Relaxed structures from a DFT study of C on Si's site next to In on Si's site in Si (Fd-3m)

They can include metastable forms, forms that only their symmetry keeps from distorting, and reference structures, such as a clean host or a free molecule. Many lattices were held, and may come from another functional. Learned potentials proposed many of the starting structures, and made any amorphous part.

A supercell with the defect (1 C, 1 In and 214 Si atoms, charge -1), relaxed in r2SCAN:
216
Lattice="16.3327 0 0 0 0 16.3327 0 -16.3327 0" pbc="T T T"
Si 0.677 -15.654 0.678
Si 6.109 -15.656 0.667
Si 11.569 -15.651 0.682
Si 3.398 -12.936 0.674
Si 8.845 -12.932 0.683
Si 14.29 -12.931 0.682
Si 0.676 -10.221 0.668
Si 6.123 -10.21 0.679
Si 11.571 -10.206 0.682
Si 3.402 -7.489 0.68
Si 8.848 -7.485 0.679
Si 14.295 -7.47 0.666
Si 0.679 -4.761 0.677
Si 6.127 -4.763 0.68
Si 11.575 -4.76 0.673
Si 3.399 -2.041 0.677
Si 8.859 -2.037 0.668
Si 14.293 -2.039 0.677
Si 4.76 -14.294 2.04
Si 10.21 -14.293 2.047
Si 15.651 -14.292 2.042
Si 2.039 -11.566 2.032
Si 7.485 -11.57 2.042
Si 12.932 -11.57 2.046
Si 15.65 -8.854 2.033
Si 4.764 -8.847 2.041
Si 10.209 -8.846 2.042
Si 2.04 -6.125 2.039
Si 7.486 -6.124 2.041
Si 12.933 -6.122 2.039
Si 4.764 -3.4 2.04
Si 10.205 -3.4 2.031
Si 15.652 -3.4 2.041
Si 2.039 -0.68 2.042
Si 7.494 -0.678 2.033
Si 12.932 -0.679 2.042
Si 3.399 -15.652 3.405
Si 8.861 -15.656 3.419
Si 14.298 -15.66 3.412
Si 0.68 -12.917 3.39
Si 6.124 -12.934 3.403
Si 11.576 -12.938 3.413
Si 3.402 -10.209 3.401
Si 8.848 -10.21 3.404
Si 14.294 -10.222 3.418
Si 0.677 -7.492 3.397
Si 6.124 -7.486 3.403
Si 11.572 -7.486 3.402
Si 3.398 -4.76 3.405
Si 8.848 -4.763 3.4
Si 14.29 -4.761 3.404
Si 0.678 -2.04 3.407
Si 6.13 -2.038 3.397
Si 11.555 -2.04 3.39
Si 2.034 -14.268 4.744
Si 12.906 -3.396 4.742
Si 7.488 -14.294 4.767
Si 12.94 -14.301 4.78
Si 4.764 -11.569 4.763
Si 10.211 -11.572 4.766
Si 15.65 -11.599 4.794
Si 2.04 -8.849 4.763
Si 7.486 -8.847 4.764
Si 12.933 -8.849 4.766
Si 4.763 -6.123 4.765
Si 10.208 -6.125 4.762
Si 15.657 -6.126 4.762
Si 2.038 -3.4 4.772
Si 7.488 -3.4 4.763
Si 4.765 -0.685 4.762
Si 10.238 -0.678 4.794
Si 15.656 -0.684 4.782
Si 6.122 -15.652 6.128
Si 0.699 -15.626 6.11
Si 3.404 -12.93 6.124
Si 8.853 -12.936 6.129
Si 0.679 -10.212 6.128
Si 6.127 -10.209 6.126
Si 11.575 -10.215 6.129
Si 3.398 -7.484 6.129
Si 8.848 -7.489 6.126
Si 14.29 -7.484 6.127
Si 0.666 -4.757 6.132
Si 6.122 -4.76 6.129
Si 11.567 -4.766 6.123
Si 14.263 -2.062 6.108
Si 3.395 -2.029 6.132
Si 8.85 -2.041 6.128
Si 11.626 -15.666 6.182
Si 14.304 -12.987 6.182
Si 2.077 -0.604 7.45
Si 4.783 -14.268 7.493
Si 10.221 -14.298 7.492
Si 2.041 -11.572 7.487
Si 7.495 -11.566 7.488
Si 12.937 -11.581 7.492
Si 10.205 -8.856 7.488
Si 4.764 -8.849 7.488
Si 15.652 -8.846 7.488
Si 2.039 -6.115 7.489
Si 7.488 -6.125 7.488
Si 12.907 -6.144 7.492
Si 4.755 -3.4 7.489
Si 10.211 -3.402 7.486
Si 15.576 -3.435 7.451
Si 7.486 -0.68 7.488
Si 15.659 -14.379 7.572
Si 13.018 -0.689 7.572
Si 3.417 -15.626 8.829
Si 0.681 -12.939 8.846
Si 6.137 -12.917 8.848
Si 3.399 -10.212 8.848
Si 0.679 -7.481 8.848
Si 11.556 -7.498 8.847
Si 8.85 -4.761 8.848
Si 14.265 -4.779 8.827
Si 6.12 -2.04 8.849
Si 11.577 -2.043 8.845
Si 8.85 -15.654 8.85
Si 11.596 -12.958 8.854
Si 8.859 -10.221 8.851
Si 14.293 -10.211 8.85
Si 6.13 -7.492 8.85
Si 3.395 -4.756 8.861
In 0.497 -1.858 9.03
Si 14.449 -15.812 9.099
Si 1.955 -14.378 10.2
Si 7.485 -14.292 10.209
Si 12.965 -14.326 10.217
Si 4.734 -11.599 10.21
Si 10.226 -11.587 10.21
Si 15.65 -11.578 10.21
Si 7.494 -8.854 10.21
Si 2.04 -8.846 10.208
Si 12.933 -8.845 10.208
Si 4.765 -6.126 10.203
Si 10.239 -6.094 10.209
Si 15.657 -6.105 10.203
Si 7.486 -3.4 10.208
Si 13.019 -3.314 10.197
Si 4.745 -0.684 10.204
Si 10.217 -0.678 10.21
Si 2.076 -3.435 10.284
C 15.496 -0.522 10.364
Si 0.429 -15.812 11.41
Si 14.451 -1.791 11.408
Si 6.115 -15.66 11.562
Si 11.567 -15.641 11.58
Si 3.345 -12.987 11.556
Si 8.845 -12.931 11.57
Si 14.28 -12.928 11.58
Si 0.677 -10.211 11.567
Si 6.109 -10.222 11.566
Si 11.57 -10.206 11.57
Si 3.4 -7.484 11.57
Si 8.861 -7.47 11.565
Si 14.299 -7.476 11.561
Si 0.7 -4.779 11.595
Si 6.123 -4.761 11.57
Si 11.626 -4.706 11.554
Si 3.419 -2.062 11.597
Si 8.85 -2.039 11.567
Si 15.663 -3.315 12.841
Si 1.955 -0.689 12.842
Si 4.747 -14.301 12.92
Si 10.203 -14.286 12.935
Si 15.643 -14.326 12.894
Si 2.035 -11.581 12.923
Si 7.481 -11.57 12.928
Si 12.926 -11.563 12.934
Si 4.761 -8.849 12.927
Si 10.21 -8.841 12.928
Si 15.652 -8.845 12.928
Si 7.489 -6.122 12.927
Si 12.941 -6.106 12.919
Si 10.222 -3.396 12.922
Si 7.485 -0.679 12.928
Si 12.966 -0.672 12.894
Si 2.035 -6.144 12.953
Si 4.785 -3.396 12.954
Si 3.345 -15.666 14.234
Si 14.306 -4.706 14.234
Si 8.845 -15.651 14.291
Si 14.28 -15.642 14.293
Si 0.673 -12.958 14.264
Si 6.114 -12.938 14.284
Si 11.565 -12.927 14.295
Si 3.398 -10.215 14.285
Si 8.845 -10.206 14.289
Si 14.29 -10.206 14.29
Si 0.68 -7.498 14.304
Si 6.125 -7.486 14.288
Si 11.577 -7.475 14.283
Si 3.404 -4.766 14.292
Si 8.854 -4.76 14.285
Si 0.682 -2.043 14.283
Si 6.137 -2.04 14.305
Si 11.596 -2.033 14.264
Si 2.036 -14.298 15.639
Si 4.762 -11.572 15.649
Si 15.65 -11.587 15.634
Si 12.932 -8.841 15.65
Si 10.211 -6.122 15.649
Si 15.651 -6.094 15.621
Si 2.041 -3.402 15.649
Si 12.938 -3.396 15.638
Si 4.734 -0.678 15.622
Si 10.226 -0.678 15.634
Si 15.65 -0.678 15.643
Si 7.48 -14.293 15.65
Si 12.926 -14.286 15.657
Si 10.206 -11.566 15.654
Si 2.039 -8.856 15.655
Si 7.485 -8.846 15.651
Si 4.765 -6.125 15.652
Si 7.496 -3.4 15.655
